Relaxed point defects in CuHf2N3 (R-3m)

Each is one defect in a periodic cell, named by the atoms that it adds and removes. Nearby atoms may have rearranged, and its site needn't be the most stable one. Unless it was free, the lattice is the bulk crystal's, which may come from another functional.

Hf in place of one N atom (Cu9Hf19N26, charge +3), loosely relaxed in r2SCAN:
54
Lattice="-1.6377 -4.7276 8.3183 -3.2754 -3.7821 -8.3183 4.9131 -8.5098 0" pbc="T T T"
N -1.596 -4.751 -6.066
N 1.697 -10.393 -6.037
N 0.186 -7.507 -5.794
Cu 1.818 -10.261 -4.189
Cu -1.58 -4.759 -4.211
Cu -0.716 -7.98 -4.112
N -1.642 -10.395 -2.362
N -3.266 -7.573 -2.361
N 0.134 -7.481 -2.442
N -1.62 -4.739 -2.357
N 0.006 -13.243 -2.344
N 1.647 -10.402 -2.346
Hf -0.015 -15.137 -1.521
Hf -1.624 -12.3 -1.468
Hf 1.659 -12.302 -1.455
Hf 0.014 -9.466 -1.464
Hf 3.276 -9.442 -1.513
Hf -1.624 -6.62 -1.464
Hf 0.003 -3.793 -1.461
Hf -3.259 -9.465 -1.432
Hf 1.646 -6.624 -1.134
N -1.605 -14.154 0.038
N -3.231 -11.388 -0.032
N 0.008 -11.344 -0.038
N -1.576 -8.521 -0.031
N 1.633 -8.543 0.039
N -3.247 -5.682 -0.033
N 0.014 -5.681 0.007
N -1.611 -2.853 -0.041
Hf 0.02 -13.293 1.327
Hf -1.615 -10.409 1.35
Hf 1.695 -10.385 1.334
Hf -3.249 -7.581 1.349
Hf -1.561 -4.764 1.344
Hf 0.032 -1.898 1.343
Hf 0.002 -7.637 1.503
Hf 3.339 -7.597 1.47
Hf 1.711 -4.682 1.512
N 3.303 -9.507 2.279
N -1.627 -6.636 2.272
N 1.665 -6.628 2.27
N 0.023 -3.779 2.27
N 0.043 -9.629 2.524
Cu 2.119 -12.569 3.88
Cu 3.242 -9.676 4.129
Cu -1.582 -6.542 4.112
Cu 1.523 -6.543 4.116
Cu -0.031 -3.873 4.112
Hf -0.111 -11.268 4.223
Cu -0.011 -8.604 4.208
N 1.47 -12.192 5.799
N -0.004 -9.606 5.871
N -1.624 -6.621 5.955
N 3.252 -13.224 8.257

Hf in place of one N atom (Cu9Hf19N26, charge +5), loosely relaxed in r2SCAN:
54
Lattice="-1.6377 -4.7276 8.3183 -3.2754 -3.7821 -8.3183 4.9131 -8.5098 0" pbc="T T T"
N -1.599 -4.747 -6.054
N 1.682 -10.395 -6.031
N 0.162 -7.512 -5.8
Cu -1.618 -10.406 -4.185
Cu 1.772 -10.354 -4.186
Cu -1.638 -4.72 -4.199
Cu -0.739 -7.956 -4.111
N 0.13 -7.475 -2.444
N 0.008 -13.244 -2.34
N -1.623 -10.408 -2.343
N 1.649 -10.401 -2.34
N -3.265 -7.563 -2.347
N -1.614 -4.738 -2.345
Hf -0.019 -15.144 -1.535
Hf -1.622 -12.304 -1.479
Hf 1.659 -12.301 -1.461
Hf 0.019 -9.458 -1.48
Hf 3.28 -9.425 -1.538
Hf -1.615 -6.625 -1.483
Hf 0.019 -3.795 -1.482
Hf -3.271 -9.456 -1.421
Hf 1.648 -6.624 -1.165
N -1.596 -14.16 0.025
N -3.225 -11.381 -0.021
N 0.04 -11.368 0.02
N 1.639 -8.554 0.025
N -1.58 -8.533 -0.022
N 0.02 -5.685 0.026
N -3.247 -5.643 0.014
N -1.652 -2.875 0.018
Hf -0.002 -13.323 1.293
Hf -1.628 -10.403 1.34
Hf 1.714 -10.351 1.29
Hf -1.505 -4.801 1.274
Hf -3.249 -7.575 1.387
Hf 0.025 -1.904 1.386
Hf 0.015 -7.627 1.507
Hf 3.347 -7.604 1.455
Hf 1.702 -4.706 1.508
N 3.295 -9.492 2.287
N -1.603 -6.623 2.29
N 1.679 -6.64 2.295
N 0.024 -3.807 2.288
N 0.037 -9.617 2.526
Cu 2.043 -12.525 3.78
Cu 3.304 -9.578 4.133
Cu -1.644 -6.592 4.123
Cu -0.022 -3.791 4.123
Hf -0.143 -11.252 4.196
Cu -0.024 -8.598 4.213
N 1.481 -12.199 5.765
N -0.011 -9.611 5.872
N -1.633 -6.627 5.971
N -1.644 -4.722 8.246

Hf in place of one N atom (Cu9Hf19N26, charge +7), relaxed in r2SCAN:
54
Lattice="-1.6377 -4.7276 8.3183 -3.2754 -3.7821 -8.3183 4.9131 -8.5098 0" pbc="T T T"
N -1.612 -4.741 -6.059
N 1.674 -10.353 -6.041
N 0.179 -7.542 -5.821
Cu 1.668 -10.379 -4.199
Cu -3.239 -7.573 -4.21
Cu -1.661 -4.73 -4.21
Cu -0.678 -7.996 -4.136
N 0.15 -7.45 -2.466
N -0.017 -13.242 -2.352
N -1.634 -10.4 -2.355
N 1.635 -10.381 -2.353
N -3.276 -7.56 -2.364
N -1.622 -4.735 -2.362
Hf -0.003 -15.133 -1.521
Hf -1.649 -12.288 -1.504
Hf 1.64 -12.291 -1.507
Hf -0.006 -9.44 -1.506
Hf 3.279 -9.447 -1.523
Hf -1.629 -6.622 -1.519
Hf 0.009 -3.785 -1.52
Hf -3.276 -9.452 -1.408
Hf 1.643 -6.62 -1.102
N -1.611 -14.16 0.014
N 1.644 -14.151 -0.013
N -3.232 -11.375 -0.025
N 0.039 -11.366 0.011
N 3.252 -11.363 -0.013
N -1.587 -8.53 -0.024
N 1.632 -8.54 0.016
N 0.008 -5.675 0.011
Hf -0.091 -13.331 1.198
Hf 1.676 -10.272 1.196
Hf -1.477 -4.817 1.182
Hf -1.63 -10.403 1.371
Hf -3.266 -7.569 1.383
Hf 0.011 -1.894 1.381
Hf -0.011 -7.623 1.53
Hf 3.341 -7.6 1.505
Hf 1.685 -4.684 1.527
N 3.254 -9.507 2.277
N -1.622 -6.579 2.28
N 1.659 -6.627 2.288
N -0.024 -3.812 2.28
N 0.073 -9.621 2.507
Cu 3.272 -9.491 4.119
Cu -1.603 -6.639 4.108
Cu 1.655 -6.617 4.124
Cu 0.057 -8.633 4.186
Cu 2.515 -12.797 4.323
Hf -0.128 -11.259 4.351
N 1.437 -12.171 5.765
N -0.019 -9.635 5.85
N -1.639 -6.617 5.953
N 3.258 -13.226 8.244

Hf in place of one N atom (Cu9Hf19N26, charge -1), loosely relaxed in r2SCAN:
54
Lattice="-1.6377 -4.7276 8.3183 -3.2754 -3.7821 -8.3183 4.9131 -8.5098 0" pbc="T T T"
N -1.604 -4.744 -6.053
N 1.701 -10.414 -6.041
N 0.095 -7.445 -5.738
Cu 1.856 -10.155 -4.203
Cu -1.626 -4.729 -4.206
Cu -0.718 -7.999 -4.073
N 1.642 -10.398 -2.352
N -3.286 -7.584 -2.358
N 0.074 -7.539 -2.391
N -1.635 -4.727 -2.359
N 0.003 -13.24 -2.347
N -1.662 -10.388 -2.349
Hf -0.031 -15.12 -1.462
Hf 3.255 -9.428 -1.477
Hf -1.63 -12.296 -1.442
Hf 1.648 -12.294 -1.42
Hf 0.007 -9.458 -1.441
Hf -3.3 -9.44 -1.42
Hf -1.645 -6.607 -1.427
Hf -0.011 -3.789 -1.427
Hf 1.617 -6.61 -1.249
N -3.225 -5.716 -0.064
N -0.005 -5.668 -0.061
N -1.576 -2.854 -0.061
N -1.618 -14.163 0.017
N -3.225 -11.38 -0.018
N 0.012 -11.349 -0.032
N -1.582 -8.531 -0.019
N 1.628 -8.54 0.016
Hf -1.603 -10.417 1.327
Hf -1.527 -4.789 1.313
Hf 0.117 -13.228 1.409
Hf 1.693 -10.49 1.397
Hf -3.241 -7.586 1.35
Hf 3.354 -7.603 1.413
Hf 0.041 -1.907 1.351
Hf 0.049 -7.691 1.505
Hf 1.789 -4.701 1.497
N 3.321 -9.501 2.277
N -1.62 -6.645 2.257
N 1.674 -6.636 2.265
N 0.039 -3.786 2.253
N -0.047 -9.592 2.584
Cu 2.172 -12.628 3.86
Hf -0.038 -11.311 3.887
Cu 3.205 -9.732 4.118
Cu -1.581 -6.482 4.105
Cu 1.501 -6.541 4.118
Cu -0.086 -3.89 4.103
Cu -0.017 -8.596 4.248
N 1.546 -12.232 5.848
N 0.015 -9.533 5.921
N -1.624 -6.597 5.962
N 3.259 -13.226 8.27

Hf in place of one N atom (Cu9Hf19N26, charge +2, atomic moments summing to 0.7 μB), loosely relaxed in r2SCAN:
54
Lattice="-1.6377 -4.7276 8.3183 -3.2754 -3.7821 -8.3183 4.9131 -8.5098 0" pbc="T T T"
N -1.592 -4.75 -6.06
N 1.693 -10.389 -6.036
N 0.2 -7.487 -5.762
Cu 1.828 -10.245 -4.189
Cu -1.555 -4.792 -4.207
Cu -0.735 -7.958 -4.094
N -1.642 -10.397 -2.362
N -3.275 -7.582 -2.353
N 0.106 -7.507 -2.41
N -1.629 -4.743 -2.357
N 0.003 -13.253 -2.344
N 1.644 -10.407 -2.347
Hf -0.036 -15.161 -1.531
Hf -1.637 -12.311 -1.478
Hf 1.648 -12.308 -1.456
Hf 0.013 -9.475 -1.461
Hf 3.274 -9.454 -1.496
Hf -1.622 -6.635 -1.465
Hf -0.005 -3.801 -1.458
Hf -3.266 -9.473 -1.434
Hf 1.625 -6.634 -1.181
N -1.598 -2.849 -0.051
N -1.588 -14.145 0.039
N -3.217 -11.387 -0.029
N 0.02 -11.344 -0.027
N 1.635 -8.556 0.047
N -1.578 -8.528 -0.023
N -3.246 -5.673 -0.012
N -0.001 -5.665 -0.028
Hf 0.049 -13.286 1.316
Hf -1.621 -10.4 1.325
Hf -1.522 -4.781 1.324
Hf 0.033 -1.893 1.347
Hf 1.699 -10.431 1.367
Hf -3.243 -7.574 1.358
Hf 0.021 -7.667 1.518
Hf 3.339 -7.602 1.458
Hf 1.741 -4.67 1.535
N 3.306 -9.511 2.287
N -1.62 -6.635 2.262
N 1.67 -6.623 2.251
N 0.035 -3.778 2.262
N 0.014 -9.62 2.567
Cu 2.102 -12.522 3.872
Hf -0.147 -11.199 4.075
Cu 3.19 -9.741 4.131
Cu -1.572 -6.487 4.106
Cu 1.521 -6.518 4.108
Cu -0.05 -3.904 4.111
Cu 0.004 -8.539 4.235
N 1.499 -12.215 5.836
N 0.001 -9.59 5.872
N -1.623 -6.615 5.954
N 3.257 -13.232 8.271

Hf in place of one N atom (Cu9Hf19N26, charge +4, atomic moments summing to 0.7 μB), loosely relaxed in r2SCAN:
54
Lattice="-1.6377 -4.7276 8.3183 -3.2754 -3.7821 -8.3183 4.9131 -8.5098 0" pbc="T T T"
N -1.596 -4.749 -6.059
N 1.69 -10.393 -6.037
N 0.172 -7.51 -5.798
Cu 1.803 -10.289 -4.191
Cu -1.588 -4.753 -4.205
Cu -0.726 -7.965 -4.111
N -1.633 -10.402 -2.354
N -3.266 -7.568 -2.355
N 0.132 -7.477 -2.441
N -1.618 -4.739 -2.353
N 0.007 -13.245 -2.345
N 1.649 -10.402 -2.346
Hf -0.019 -15.14 -1.529
Hf -1.623 -12.303 -1.477
Hf 1.657 -12.302 -1.46
Hf 0.018 -9.464 -1.475
Hf 3.276 -9.435 -1.523
Hf -1.623 -6.622 -1.473
Hf 0.007 -3.791 -1.472
Hf -3.263 -9.461 -1.431
Hf 1.645 -6.623 -1.143
N -1.598 -14.155 0.032
N -3.227 -11.382 -0.029
N 0.021 -11.352 -0.012
N 1.635 -8.551 0.033
N -1.579 -8.528 -0.03
N -3.246 -5.663 -0.013
N 0.014 -5.681 0.018
N -1.626 -2.861 -0.019
Hf 0.012 -13.302 1.314
Hf -1.621 -10.405 1.35
Hf 1.701 -10.372 1.319
Hf -1.535 -4.78 1.306
Hf -3.248 -7.578 1.369
Hf 0.029 -1.9 1.365
Hf 0.009 -7.633 1.504
Hf 3.343 -7.6 1.463
Hf 1.708 -4.693 1.509
N 3.299 -9.5 2.281
N -1.613 -6.626 2.28
N 1.672 -6.632 2.28
N 0.023 -3.795 2.278
N 0.039 -9.619 2.522
Cu 2.085 -12.545 3.837
Cu 3.259 -9.653 4.128
Cu 1.572 -6.573 4.122
Cu -1.597 -6.549 4.117
Cu -0.031 -3.855 4.117
Hf -0.124 -11.264 4.225
Cu -0.029 -8.606 4.21
N 1.476 -12.195 5.793
N -0.008 -9.609 5.873
N -1.63 -6.623 5.962
N 3.263 -13.229 8.254

Hf in place of one N atom (Cu9Hf19N26, charge +6, atomic moments summing to 0.6 μB), loosely relaxed in r2SCAN:
54
Lattice="-1.6377 -4.7276 8.3183 -3.2754 -3.7821 -8.3183 4.9131 -8.5098 0" pbc="T T T"
N -1.604 -4.745 -6.055
N 1.681 -10.375 -6.036
N 0.177 -7.516 -5.801
Cu 1.785 -10.313 -4.196
Cu -1.634 -4.73 -4.203
Cu -0.732 -7.96 -4.118
N 0.137 -7.466 -2.455
N -0.002 -13.25 -2.35
N 1.65 -10.39 -2.351
N -3.266 -7.564 -2.35
N -1.618 -4.737 -2.353
N -1.626 -10.406 -2.349
Hf -0.007 -15.142 -1.522
Hf -1.632 -12.3 -1.495
Hf 1.65 -12.296 -1.487
Hf 0.011 -9.451 -1.497
Hf 3.286 -9.437 -1.525
Hf -1.621 -6.622 -1.494
Hf 0.013 -3.793 -1.494
Hf -3.269 -9.457 -1.413
Hf 1.648 -6.623 -1.157
N -1.602 -14.159 0.021
N -3.224 -11.382 -0.022
N 0.045 -11.37 0.017
N 3.257 -11.377 0.007
N -1.579 -8.534 -0.021
N 1.636 -8.549 0.022
N 0.018 -5.682 0.019
N -3.255 -5.64 0.005
Hf -0.052 -13.332 1.237
Hf 1.697 -10.305 1.234
Hf -1.477 -4.817 1.232
Hf -1.636 -10.399 1.342
Hf -3.253 -7.573 1.384
Hf 0.022 -1.901 1.383
Hf 0.006 -7.625 1.515
Hf 3.345 -7.601 1.479
Hf 1.696 -4.699 1.514
N 3.278 -9.501 2.282
N -1.607 -6.608 2.287
N 1.672 -6.635 2.293
N 0.01 -3.81 2.287
N 0.048 -9.629 2.524
Cu 2.208 -12.62 4.041
Cu 3.278 -9.609 4.123
Cu -1.627 -6.568 4.121
Cu 1.64 -6.615 4.129
Cu -0.033 -3.812 4.121
Hf -0.151 -11.249 4.231
Cu -0.019 -8.606 4.203
N 1.472 -12.193 5.796
N -0.014 -9.62 5.86
N -1.632 -6.625 5.967
N 3.267 -13.231 8.252

Hf in place of one N atom (Cu9Hf19N26, charge -2, atomic moments summing to 2 μB), loosely relaxed in r2SCAN:
54
Lattice="-1.6377 -4.7276 8.3183 -3.2754 -3.7821 -8.3183 4.9131 -8.5098 0" pbc="T T T"
N 1.7 -10.414 -6.03
N -1.604 -4.742 -6.043
N 0.112 -7.459 -5.755
Cu 1.831 -10.172 -4.19
Cu -1.528 -4.783 -4.197
Cu -0.757 -8.048 -4.075
N -3.279 -7.592 -2.362
N 0.099 -7.52 -2.418
N 0.018 -13.252 -2.339
N -1.644 -10.399 -2.347
N 1.655 -10.41 -2.342
N -1.629 -4.732 -2.346
Hf -0.017 -15.147 -1.479
Hf 3.281 -9.445 -1.478
Hf -1.619 -12.317 -1.444
Hf 1.648 -12.301 -1.375
Hf -3.264 -9.466 -1.437
Hf 0.028 -9.468 -1.437
Hf -1.629 -6.619 -1.427
Hf 0 -3.801 -1.429
Hf 1.635 -6.627 -1.24
N -0.007 -11.336 -0.058
N -3.226 -5.727 -0.055
N -0.01 -5.664 -0.08
N -1.561 -2.845 -0.061
N -1.595 -14.152 0.012
N -3.223 -11.398 -0.021
N 1.633 -8.557 0.008
N -1.569 -8.518 -0.023
Hf -1.626 -10.396 1.305
Hf -3.244 -7.576 1.344
Hf -1.567 -4.761 1.335
Hf 0.033 -1.896 1.348
Hf 0.133 -13.21 1.416
Hf 1.686 -10.5 1.396
Hf 3.346 -7.593 1.431
Hf 0.03 -7.698 1.533
Hf 1.782 -4.672 1.537
N -1.618 -6.645 2.24
N 1.68 -6.635 2.227
N 0.038 -3.781 2.237
N 3.32 -9.497 2.289
N -0.025 -9.591 2.564
Cu 2.044 -12.568 3.864
Hf -0.212 -11.209 3.93
Cu 3.182 -9.729 4.129
Cu 1.492 -6.526 4.097
Cu -1.559 -6.447 4.094
Cu -0.101 -3.925 4.094
Cu 0.042 -8.534 4.243
N 1.551 -12.24 5.878
N 0.014 -9.564 5.89
N -1.612 -6.603 5.956
N 3.264 -13.231 8.276

Hf in place of one Cu atom (Cu8Hf19N27, charge +3), loosely relaxed in r2SCAN:
54
Lattice="-1.6377 -4.7276 8.3183 -3.2754 -3.7821 -8.3183 4.9131 -8.5098 0" pbc="T T T"
N 1.669 -10.309 -5.985
N 0.12 -7.608 -5.96
N -1.616 -4.71 -6.021
Cu 0.118 -13.101 -4.164
Cu 1.653 -10.839 -4.199
Cu -1.601 -10.372 -4.16
Cu -3.129 -7.539 -4.161
Cu -0.463 -7.341 -4.196
Cu -1.67 -4.734 -4.165
N 1.692 -10.297 -2.405
N 0.12 -7.559 -2.415
N 0.017 -13.23 -2.331
N -1.608 -10.368 -2.309
N -3.251 -7.55 -2.321
N -1.614 -4.716 -2.314
Hf -0.008 -15.151 -1.52
Hf -1.634 -12.267 -1.478
Hf 1.67 -12.268 -1.473
Hf -3.253 -9.45 -1.417
Hf 0.014 -9.446 -1.382
Hf -1.608 -6.607 -1.437
Hf 0.023 -3.773 -1.392
Hf 3.317 -9.473 -1.302
Hf 1.64 -6.577 -1.304
N -0.001 -16.989 -0.019
N -3.248 -11.346 0.022
N 0.037 -11.331 -0.021
N 3.251 -11.335 0.035
N -1.597 -8.495 -0.014
N 1.65 -8.509 0.023
N -3.252 -5.659 -0.024
N 0.017 -5.676 0.01
Hf -0.023 -13.255 1.169
Hf -1.623 -10.395 1.425
Hf -3.256 -7.544 1.401
Hf 0.016 -1.892 1.442
Hf 1.631 -10.418 1.493
Hf 0.007 -7.558 1.451
Hf 3.286 -7.559 1.453
Hf -1.668 -4.728 1.47
Hf 1.643 -4.716 1.454
N 0.006 -9.458 2.339
N 3.289 -9.455 2.32
N -1.635 -6.611 2.335
N 1.659 -6.609 2.314
N 0.002 -3.791 2.319
N 1.527 -12.359 2.486
Hf 0.473 -12.912 4.213
Cu -0.042 -9.466 4.184
Cu -1.669 -6.643 4.189
N 1.554 -12.336 5.847
N -0.003 -9.459 6.029
N -1.638 -6.607 6.042
N 1.667 -10.416 8.275

Hf in place of one Cu atom (Cu8Hf19N27, charge +2, atomic moments summing to 0.7 μB), loosely relaxed in r2SCAN:
54
Lattice="-1.6377 -4.7276 8.3183 -3.2754 -3.7821 -8.3183 4.9131 -8.5098 0" pbc="T T T"
N 1.66 -10.325 -5.995
N 0.099 -7.604 -5.971
N -1.625 -4.716 -6.016
Cu 0.129 -13.112 -4.166
Cu 1.671 -10.811 -4.193
Cu -1.626 -10.38 -4.156
Cu -3.119 -7.523 -4.162
Cu -0.431 -7.354 -4.188
Cu -1.646 -4.728 -4.158
N 1.682 -10.315 -2.383
N 0.093 -7.557 -2.387
N 0.013 -13.228 -2.331
N -1.615 -10.371 -2.305
N -3.252 -7.554 -2.321
N -1.623 -4.721 -2.307
Hf 0.008 -15.141 -1.505
Hf -1.639 -12.265 -1.469
Hf 1.661 -12.264 -1.465
Hf -3.257 -9.451 -1.42
Hf 0.022 -9.441 -1.406
Hf -1.605 -6.618 -1.429
Hf 0.016 -3.775 -1.4
Hf 3.318 -9.473 -1.326
Hf 1.64 -6.569 -1.325
N -0.001 -16.997 -0.02
N -3.251 -11.347 0.028
N 0.023 -11.34 -0.015
N 3.251 -11.342 0.023
N -1.613 -8.495 -0.001
N 1.65 -8.507 0.017
N -3.261 -5.663 -0.023
N 0.013 -5.672 0.01
Hf -0.028 -13.257 1.197
Hf -1.629 -10.399 1.418
Hf -3.263 -7.551 1.4
Hf 0.016 -1.895 1.437
Hf 1.631 -10.419 1.481
Hf 0.002 -7.564 1.457
Hf 3.284 -7.564 1.455
Hf -1.665 -4.73 1.459
Hf 1.64 -4.714 1.46
N 0.004 -9.462 2.326
N 3.288 -9.461 2.315
N -1.641 -6.616 2.323
N 1.657 -6.611 2.314
N -0.005 -3.789 2.317
N 1.55 -12.345 2.444
Hf 0.554 -12.862 4.23
Cu -0.048 -9.468 4.178
Cu -1.687 -6.664 4.18
N 1.587 -12.318 5.882
N -0.003 -9.444 6.029
N -1.628 -6.613 6.039
N 1.658 -10.41 8.277
